Relaxed structures: amorphous Zr62Ni21Cu17

A learned potential made each cell by melting and quenching, and DFT then relaxed it at 0 K.

A cell of the glass, with its volume free (Cu18Ni22Zr65), relaxed in r2SCAN:
105
Lattice="12.4509 0 0 0 12.4509 0 0 0 12.4509" pbc="T T T"
Zr 11.64 7.293 0.082
Ni 0.828 9.439 0.157
Zr 7.987 0.88 0.461
Ni 0.614 0.776 0.689
Zr 3.7 4.613 1.032
Cu 10.98 4.626 0.961
Zr 2.421 7.746 0.992
Cu 0.866 3.357 1.105
Zr 10.78 1.919 1.279
Zr 8.307 4.293 1.257
Zr 11.332 11.246 1.344
Zr 5.464 11.777 1.296
Cu 9.772 8.987 1.428
Ni 4.495 9.226 1.54
Zr 2.23 11.099 1.534
Ni 6.216 5.727 1.604
Zr 6.981 8.2 2.037
Zr 2.889 1.647 2.08
Zr 0.521 5.665 2.423
Zr 8.362 10.988 2.44
Zr 9.887 6.694 2.723
Cu 8.206 2.063 2.781
Zr 5.61 3.053 2.827
Zr 0.005 8.694 2.897
Ni 0.244 12.375 3.209
Zr 4.435 6.795 3.309
Cu 2.864 9.077 3.334
Zr 0.2 2.53 3.732
Cu 4.121 12.296 3.699
Zr 10.158 4.043 3.833
Zr 2.815 4.176 3.973
Zr 7.203 5.633 4.043
Ni 1.993 6.925 4.035
Zr 5.64 9.857 4.085
Zr 10.075 0.813 4.219
Zr 6.75 0.2 4.271
Ni 2.206 1.234 4.575
Zr 8.536 8.605 4.621
Zr 1.898 11.068 4.738
Zr 11.292 10.595 4.832
Ni 11.16 7.44 4.971
Ni 5.153 4.544 5.161
Ni 8.717 11.204 5.222
Zr 7.774 2.785 5.339
Zr 4.558 1.978 5.623
Zr 0.089 5.316 5.554
Cu 3.678 8.749 5.574
Ni 12.423 0.57 5.777
Zr 9.214 5.861 6.119
Zr 0.992 8.281 6.106
Zr 3.419 6.121 6.268
Zr 6.113 7.517 6.412
Zr 10.811 2.774 6.542
Zr 4.367 11.408 6.507
Zr 1.663 2.934 6.631
Cu 2.173 0.32 6.911
Zr 10.29 9.026 7.115
Zr 7.248 10.162 7.063
Zr 6.355 4.362 7.362
Zr 9.903 12.303 7.426
Zr 6.704 0.738 7.489
Ni 3.833 3.9 7.565
Zr 0.454 10.809 7.632
Cu 11.535 6.768 7.696
Ni 8.232 7.435 7.865
Cu 8.39 2.767 8.158
Ni 12.25 3.948 8.302
Zr 3.316 8.811 8.255
Zr 1.612 5.837 8.508
Zr 0.321 1.195 8.736
Cu 4.778 6.469 8.67
Zr 3.809 1.394 8.838
Cu 5.087 10.753 8.838
Zr 9.974 4.954 8.886
Ni 10.478 2.228 9.149
Ni 8.406 10.772 9.136
Cu 2.668 11.461 9.187
Ni 1.968 3.341 9.299
Cu 10.951 10.639 9.439
Cu 8.372 0.738 9.733
Cu 6.375 2.565 9.725
Zr 6.496 8.651 9.785
Zr 7.255 5.685 9.876
Zr 9.774 8.132 9.881
Zr 0.529 8.534 9.882
Ni 11.981 6.11 10.078
Zr 4.258 4.337 10.152
Cu 3.134 7.272 10.41
Zr 6.063 12.186 10.624
Zr 10.657 0.415 11.045
Zr 8.709 3.063 11.048
Zr 11.867 3.432 11.031
Zr 0.795 11.477 11.142
Ni 9.907 5.524 11.358
Zr 3.671 9.93 11.351
Zr 2.192 2.103 11.484
Zr 1.568 5.424 11.561
Ni 11.043 9.668 11.67
Zr 8.603 10.512 11.671
Ni 3.432 0.004 11.926
Ni 6.325 4.484 11.982
Zr 5.127 6.995 12.035
Zr 8.29 7.207 12.223
Zr 5.285 2.196 12.259
Cu 6.241 9.555 12.317

A cell of the glass, with its volume free (Cu16Ni21Zr61), relaxed in r2SCAN:
98
Lattice="12.199 0 0 0 12.199 0 0 0 12.199" pbc="T T T"
Zr 8.168 0.773 0.114
Ni 2.591 3.814 0.419
Ni 3.017 6.807 0.357
Cu 0.52 7.528 0.434
Ni 1.307 11.673 0.579
Ni 8.895 5.465 0.786
Zr 11.565 10.088 0.899
Zr 4.949 8.489 0.95
Zr 4.845 4.95 1.191
Zr 5.443 1.704 1.34
Ni 11.333 5.569 1.3
Cu 3.71 11.402 1.339
Cu 0.284 3.425 1.466
Zr 8.568 8.905 1.667
Zr 2.167 9.042 1.664
Ni 7.476 3.532 1.794
Zr 2.363 1.546 1.885
Zr 6.369 11.084 1.925
Cu 9.323 11.424 1.859
Zr 11.357 1.014 2.264
Zr 1.682 5.838 2.301
Zr 11.214 7.687 2.722
Zr 9.918 4.025 2.858
Zr 7.446 5.992 2.913
Cu 3.108 3.727 2.975
Ni 4.267 9.725 3.153
Zr 7.924 1.349 3.272
Cu 6.411 8.478 3.355
Zr 4.409 6.833 3.679
Ni 12.113 9.966 3.674
Zr 2.063 11.277 3.68
Zr 5.553 3.596 3.902
Zr 4.992 0.311 4.165
Zr 0.405 3.276 4.2
Cu 11.924 5.804 4.344
Cu 8.734 8.369 4.285
Ni 0.274 0.63 4.504
Zr 10.14 11.28 4.54
Ni 10.12 1.944 4.552
Cu 9.552 6.13 4.749
Zr 1.592 8.1 4.673
Zr 7.151 10.475 4.825
Zr 2.776 5.109 5.299
Zr 2.741 1.802 5.353
Zr 8.061 3.969 5.479
Zr 4.106 9.586 5.59
Zr 10.823 8.516 5.807
Ni 5.334 5.157 5.937
Cu 10.719 4.088 6.046
Zr 6.893 7.232 6
Zr 8.375 0.751 6.498
Zr 0.855 10.859 6.52
Ni 3.318 12 6.61
Zr 11.393 1.504 6.678
Zr 5.719 2.238 6.672
Ni 1.039 3.484 6.699
Zr 0.318 6.149 6.847
Zr 5.791 11.41 7.253
Zr 8.766 10.059 7.398
Zr 9.554 6.122 7.509
Cu 1.497 8.534 7.504
Zr 3.805 7.088 7.587
Ni 5.916 8.835 7.646
Ni 10.929 11.258 7.846
Zr 3.423 3.917 7.95
Zr 8.746 3.31 8.34
Zr 1.63 1.127 8.534
Zr 6.419 5.437 8.499
Cu 4.317 0.929 8.736
Zr 11.264 8.592 8.822
Zr 3.203 10.47 8.789
Zr 11.782 3.685 8.946
Ni 1.645 5.739 8.937
Ni 5.716 3.136 9.109
Zr 8.135 7.891 9.346
Zr 7.167 0.939 9.43
Cu 6.871 10.371 9.431
Zr 10.299 1.031 9.578
Ni 11.251 6.136 9.57
Ni 2.041 3.574 10.028
Zr 5.044 8.409 10.081
Cu 8.939 5.362 10.206
Zr 0.43 10.993 10.19
Zr 1.909 7.954 10.3
Zr 4.01 5.516 10.469
Zr 9.326 10.426 10.709
Ni 2.739 0.167 10.86
Zr 4.081 2.408 10.94
Zr 5.178 11.493 11.242
Zr 7.062 3.687 11.393
Zr 0.721 1.863 11.47
Zr 0.721 5.188 11.464
Ni 2.917 10.045 11.497
Zr 10.267 7.315 11.714
Cu 7.073 9.525 11.735
Zr 10.157 3.418 11.804
Zr 7.02 6.738 11.906
Cu 10.868 0.185 12.026

A cell of the glass, with its volume free (Cu18Ni21Zr63), relaxed in r2SCAN:
102
Lattice="12.3315 0 0 0 12.3315 0 0 0 12.3315" pbc="T T T"
Zr 7.353 4.742 0.079
Zr 8.749 7.63 0.199
Zr 0.986 10.001 0.197
Zr 6.073 9.103 0.517
Ni 5.648 6.533 0.795
Cu 12.223 7.575 0.75
Cu 10.601 9.988 0.771
Ni 9.223 12.012 0.839
Zr 6.607 0.066 0.979
Zr 9.12 2.164 1.072
Zr 0.376 0.644 1.167
Zr 4.327 3.937 1.215
Zr 10.415 5.317 1.314
Cu 3.591 9.548 1.665
Cu 6.593 2.595 1.887
Zr 1.408 3.188 1.931
Zr 3.6 1.02 2.043
Cu 1.484 8.462 2.381
Zr 3.554 6.666 2.527
Zr 8.283 10.051 2.523
Cu 1.98 11.084 2.555
Zr 7.739 6.908 2.674
Cu 8.493 4.187 2.777
Zr 10.771 8.13 2.922
Ni 8.174 0.644 3.049
Zr 0.609 5.826 3.045
Ni 5.455 8.305 2.95
Zr 10.651 11.767 3.093
Zr 5.527 10.964 3.219
Zr 11.115 2.522 3.339
Zr 5.899 4.732 3.516
Zr 1.232 0.852 4.239
Zr 5.746 1.499 4.219
Ni 3.468 11.985 4.432
Zr 3.15 3.694 4.489
Zr 0.528 9.774 4.521
Ni 1.887 7.315 4.578
Zr 3.462 9.379 4.553
Ni 0.513 3.617 4.661
Zr 10.33 5.338 4.784
Zr 8.48 2.691 4.914
Ni 7.7 5.529 4.998
Cu 9.071 7.616 5.016
Zr 6.704 8.702 5.165
Zr 10.017 10.04 5.493
Zr 7.972 11.963 5.464
Zr 4.316 6.443 5.632
Ni 11.637 7.631 5.665
Zr 11.037 0.604 6.005
Cu 5.309 11.127 6.055
Ni 11.037 3.316 6.287
Zr 5.856 3.701 6.346
Zr 1.046 5.616 6.327
Zr 3.799 1.199 6.444
Cu 2.087 8.421 6.75
Zr 1.811 11.389 6.91
Zr 1.088 2.421 7.144
Ni 3.147 4.231 7.089
Ni 8.77 4.274 7.063
Ni 11.878 10.103 7.244
Ni 8.629 1.721 7.314
Zr 7.241 6.481 7.346
Cu 10.755 5.632 7.474
Zr 4.63 8.609 7.544
Zr 9.688 8.135 7.621
Zr 6.416 0.929 7.966
Zr 7.067 10.018 8.141
Ni 5.099 5.504 8.202
Zr 0.18 7.827 8.378
Cu 4.492 11.235 8.386
Zr 9.688 11.496 8.398
Cu 12.301 0.192 8.522
Zr 10.443 2.568 8.739
Cu 4.632 2.994 8.684
Zr 2.898 6.46 8.927
Zr 7.215 3.797 9.16
Zr 3.054 0.828 9.276
Zr 0.16 4.886 9.349
Cu 2.423 3.688 9.398
Zr 2.444 9.806 9.586
Cu 12.247 10.417 9.649
Ni 8.42 8.342 9.72
Ni 0.542 2.054 9.909
Zr 9.384 5.79 9.988
Ni 4.955 9.463 10.149
Zr 6.247 7.182 10.246
Cu 6.078 11.663 10.359
Zr 8.247 1.096 10.456
Ni 1.06 7.745 10.788
Zr 10.847 8.621 10.768
Zr 4.569 4.816 10.856
Cu 1.257 12.133 10.88
Ni 9.23 3.356 11.053
Zr 10.932 0.071 11.177
Zr 5.578 2.077 11.313
Zr 8.339 10.439 11.272
Ni 11.472 6.089 11.364
Zr 2.444 2.338 11.696
Zr 11.66 3.215 11.823
Zr 3.51 7.905 11.808
Zr 3.891 11.439 11.902
Zr 1.632 5.517 12.111

A cell of the glass, with its volume free (Cu16Ni21Zr61), relaxed in r2SCAN:
98
Lattice="12.1778 0 0 0 12.1778 0 0 0 12.1778" pbc="T T T"
Ni 1.141 9.027 0.176
Cu 8.725 1.74 0.58
Zr 5.772 2.151 0.873
Cu 11.456 7.233 0.854
Cu 10.881 2.88 1.053
Zr 0.889 4.572 1.07
Ni 3.421 9.365 1.19
Zr 8.124 4.189 1.305
Ni 8.99 9.948 1.286
Zr 7.348 11.69 1.362
Zr 8.875 7.321 1.453
Zr 6.064 8.683 1.681
Zr 3.88 4.549 1.821
Zr 10.552 0.175 1.88
Zr 4.234 11.82 1.947
Ni 6.165 5.9 1.976
Zr 1.585 1.803 2.165
Zr 1.255 10.917 2.166
Zr 1.602 7.59 2.279
Ni 4.121 7.099 2.706
Zr 11.002 9.332 2.745
Zr 10.802 5.236 2.768
Ni 6.432 3.405 3.211
Cu 3.972 2.416 3.409
Ni 8.313 8.859 3.482
Cu 11.802 2.839 3.598
Zr 9.171 2.236 3.71
Zr 3.666 9.617 3.917
Zr 6.191 1.044 3.961
Zr 8.115 5.276 4.049
Cu 6.319 10.394 3.988
Ni 0.175 6.734 4.132
Zr 1.756 4.475 4.211
Zr 8.873 11.254 4.337
Zr 6.286 7.606 4.401
Zr 11.744 0.271 4.509
Zr 2.578 0.204 4.695
Zr 5.071 4.809 4.778
Zr 0.778 9.373 4.948
Zr 9.969 7.534 5.001
Zr 3.1 7.085 5.196
Zr 10.473 4.421 5.812
Ni 5.229 9.14 6.066
Zr 4.03 2.277 6.279
Zr 7.436 3.017 6.258
Zr 5.109 11.65 6.263
Cu 7.733 0.291 6.423
Zr 0.79 2.536 6.422
Ni 7.807 6.018 6.526
Zr 0.491 6.543 6.548
Zr 7.77 9.195 6.741
Zr 10.556 10.152 6.69
Zr 10.178 1.297 7.029
Zr 2.932 9.489 7.186
Zr 2.897 4.66 7.274
Zr 0.729 11.825 7.272
Ni 5.608 4.298 7.403
Zr 5.517 6.956 7.407
Zr 9.942 6.871 8.101
Ni 9.745 3.773 8.182
Ni 6.018 0.55 8.429
Ni 7.871 2.111 8.611
Zr 3.339 0.133 8.762
Zr 2.616 6.954 8.836
Zr 0.157 8.951 8.818
Zr 5.59 10.093 8.811
Cu 2.25 2.58 8.92
Zr 12.13 4.452 8.896
Zr 7.692 4.855 8.942
Zr 8.405 11.587 8.896
Ni 7.646 7.574 9.023
Cu 0.131 1.521 9.098
Ni 9.606 9.367 9.112
Ni 10.907 11.578 9.319
Zr 5.213 2.654 9.605
Cu 4.971 5.424 9.581
Cu 1.095 11.304 9.921
Cu 5.235 7.772 9.971
Zr 9.855 2.099 10.206
Zr 2.903 9.451 10.456
Ni 9.848 7.503 10.731
Zr 2.726 4.505 10.762
Cu 7.341 0.983 10.856
Zr 0.663 6.797 10.954
Ni 0.26 3.228 11.097
Cu 7.566 3.378 11.08
Zr 7.811 9.248 11.13
Zr 5.112 11.889 11.211
Zr 10.15 5.094 11.419
Cu 9.352 11.801 11.537
Zr 2.93 1.792 11.637
Zr 6.871 6.33 11.579
Zr 12.143 0.683 11.69
Ni 5.287 9.455 11.675
Zr 11.001 9.734 11.657
Ni 5.25 4.316 11.79
Cu 2.369 11.45 12.037
Zr 3.752 7.02 12.143

A cell of the glass, with its volume free (Cu18Ni21Zr63), relaxed in r2SCAN:
102
Lattice="12.3505 0 0 0 12.3505 0 0 0 12.3505" pbc="T T T"
Cu 11.125 11.703 0.04
Zr 3.726 0.513 0.286
Zr 6.598 8.146 0.252
Zr 11.277 4.538 0.35
Zr 0.263 1.569 0.531
Ni 4.319 3.029 0.5
Zr 8.853 10.405 0.534
Zr 11.925 9.164 0.646
Ni 4.276 6.956 0.815
Zr 3.371 9.684 0.777
Zr 1.68 6.744 1.123
Cu 8.665 3.188 1.25
Zr 6.763 0.145 1.567
Ni 11.508 6.828 1.562
Zr 7.158 5.835 1.768
Ni 2.443 2.051 1.91
Ni 10.93 2.882 2.194
Zr 9.66 0.756 2.272
Ni 9.53 5.212 2.325
Zr 1.339 11.676 2.331
Ni 6.902 10.006 2.368
Cu 4.852 1.703 2.537
Zr 3.954 4.607 2.495
Cu 10.98 10.852 2.542
Zr 0.964 3.911 2.682
Zr 9.387 8.132 2.663
Zr 5.063 7.973 3.013
Zr 6.822 3.304 3.188
Cu 2.455 9.252 3.209
Zr 4.411 11.177 3.222
Zr 12.247 8.891 3.93
Zr 11.424 5.863 3.962
Zr 2.398 6.716 4.033
Ni 7.328 8.143 4.149
Zr 12.043 1.188 4.308
Zr 2.953 1.355 4.319
Zr 9.647 3.192 4.418
Zr 8.697 10.697 4.356
Zr 6.647 0.724 4.634
Zr 8.263 5.844 4.708
Ni 6.148 10.148 4.811
Ni 4.918 3.05 4.916
Ni 11.331 11.138 5.128
Zr 5.243 5.868 5.188
Zr 1.742 11.099 5.187
Zr 2.51 4.089 5.515
Zr 10.015 8.013 5.751
Zr 3.961 8.8 5.889
Ni 4.452 11.491 5.909
Zr 9.387 0.965 6.398
Ni 1.645 1.407 6.408
Zr 7.02 3.379 6.365
Cu 10.171 5.329 6.471
Zr 0.468 6.693 6.474
Zr 12.054 3.307 6.719
Ni 3.059 6.323 6.729
Zr 7.135 8.48 6.701
Cu 0.357 9.617 6.795
Zr 4.471 1.416 7.105
Zr 6.906 11.427 7.191
Cu 4.449 4.137 7.373
Cu 7.57 5.857 7.387
Zr 10.056 10.152 7.427
Zr 12.163 0.125 7.502
Zr 2.72 11.232 7.864
Ni 2.26 2.761 8.183
Cu 4.989 9.727 8.219
Zr 5.101 6.629 8.312
Zr 9.387 3.764 8.445
Ni 11.743 5.471 8.438
Cu 11.709 8.143 8.39
Zr 2.2 8.262 8.551
Zr 7.297 1.616 8.838
Ni 10.444 1.594 8.792
Zr 2.134 5.133 8.82
Zr 9.429 7.03 8.907
Cu 6.492 4.304 9.083
Zr 9.506 11.752 9.719
Zr 0.181 10.388 9.787
Zr 1.989 0.858 9.921
Zr 4.324 2.816 9.918
Zr 12.229 3.153 9.876
Zr 7.456 9.516 9.897
Zr 5.129 12.124 9.893
Ni 6.973 6.988 9.983
Ni 10.391 5.053 10.448
Cu 10.258 9.187 10.437
Ni 3.011 10.708 10.4
Ni 11.864 0.517 10.469
Zr 4.514 8.65 10.519
Zr 12.321 6.843 10.69
Cu 2.779 6.616 10.959
Zr 8.059 4.872 11.178
Cu 1.704 8.816 11.308
Cu 7.455 12.297 11.272
Zr 9.628 1.897 11.429
Zr 5.085 5.353 11.461
Zr 6.56 2.477 11.981
Zr 2.109 4.005 12.008
Cu 1.314 11.421 12.005
Zr 9.486 7.253 12.194
Cu 5.817 10.675 12.23

A cell of the glass, with its volume free (Cu16Ni21Zr61), relaxed in r2SCAN:
98
Lattice="12.1809 0 0 0 12.1809 0 0 0 12.1809" pbc="T T T"
Ni 7.543 5.293 0.089
Cu 1.434 4.293 0.184
Zr 1.277 7.031 0.231
Zr 4.758 0.191 0.266
Ni 1.702 0.513 0.493
Zr 11.542 2.731 0.572
Zr 3.755 3.01 0.565
Ni 3.537 5.732 0.672
Ni 4.58 9.924 0.977
Cu 11.47 9.797 1.108
Ni 11.415 5.382 1.179
Zr 8.861 7.22 1.273
Zr 1.97 10.233 1.337
Ni 7.031 11.746 1.437
Zr 9.161 0.945 1.509
Cu 1.491 2.528 2.061
Zr 5.642 4.939 2.051
Zr 3.9 7.761 2.071
Zr 8.737 4.055 2.198
Zr 6.702 9.338 2.195
Cu 3.212 0.864 2.449
Zr 12.158 0.196 2.507
Zr 5.877 1.922 2.617
Zr 11.667 7.537 2.561
Zr 1.837 5.145 2.797
Zr 9.517 10.066 2.953
Cu 5.052 11.367 3.069
Cu 1.844 8.053 3.446
Ni 10.234 5.76 3.454
Ni 3.915 3.53 3.634
Zr 11.328 3.129 3.913
Zr 7.329 6.674 3.873
Ni 10.217 0.371 4.219
Cu 4.666 9.069 4.226
Zr 2.657 11.082 4.234
Zr 7.485 12.113 4.17
Cu 8.632 2.31 4.281
Zr 12.112 9.922 4.471
Zr 2.017 2.047 4.645
Ni 4.457 1.132 4.754
Zr 4.414 6.178 4.773
Zr 6.49 3.926 4.916
Ni 2.026 4.615 5.189
Zr 9.81 7.853 5.201
Zr 7.084 9.284 5.35
Zr 9.492 4.756 5.749
Zr 0.163 6.446 5.668
Zr 2.497 8.351 5.885
Zr 9.681 10.843 6.096
Cu 3.925 3.325 6.177
Zr 12.134 0.461 6.297
Zr 4.913 11.007 6.272
Ni 4.922 8.146 6.608
Ni 1.851 10.882 6.587
Zr 6.149 1.626 6.695
Zr 0.128 3.642 6.827
Ni 7.368 11.643 6.933
Zr 9.437 1.686 6.964
Zr 7.399 6.725 6.96
Cu 5.509 4.865 7.338
Ni 7.75 3.68 7.353
Zr 2.87 5.533 7.413
Zr 3.019 0.94 7.46
Zr 11.973 9.491 7.493
Ni 8.843 8.949 7.633
Cu 6.429 9.583 8.151
Zr 10.291 6.698 8.287
Ni 2.094 3.209 8.4
Cu 9.994 3.979 8.541
Zr 3.23 9.833 8.479
Ni 10.85 11.908 8.619
Cu 11.934 1.887 8.822
Cu 1.088 11.896 8.855
Zr 5.213 7.259 9.027
Zr 1.116 7.368 9.116
Zr 5.339 0.152 9.238
Cu 7.369 1.923 9.173
Zr 4.676 3.11 9.214
Zr 8.501 11.3 9.218
Zr 7.425 4.859 9.586
Ni 10.368 9.549 9.572
Zr 0.142 4.527 9.941
Zr 8.155 7.966 10.132
Zr 9.69 2.074 10.395
Zr 3.118 5.378 10.408
Zr 1.869 1.802 10.582
Zr 0.76 9.977 10.624
Cu 3.007 11.476 10.664
Zr 5.964 10.001 10.883
Zr 3.32 8.55 11.16
Ni 7.626 0.291 11.31
Zr 10.932 7.932 11.321
Ni 5.348 4.651 11.371
Zr 9.839 5.089 11.432
Zr 11.339 12.083 11.412
Zr 6.866 2.632 11.949
Zr 5.875 7.119 11.993
Zr 8.83 10.178 12.164
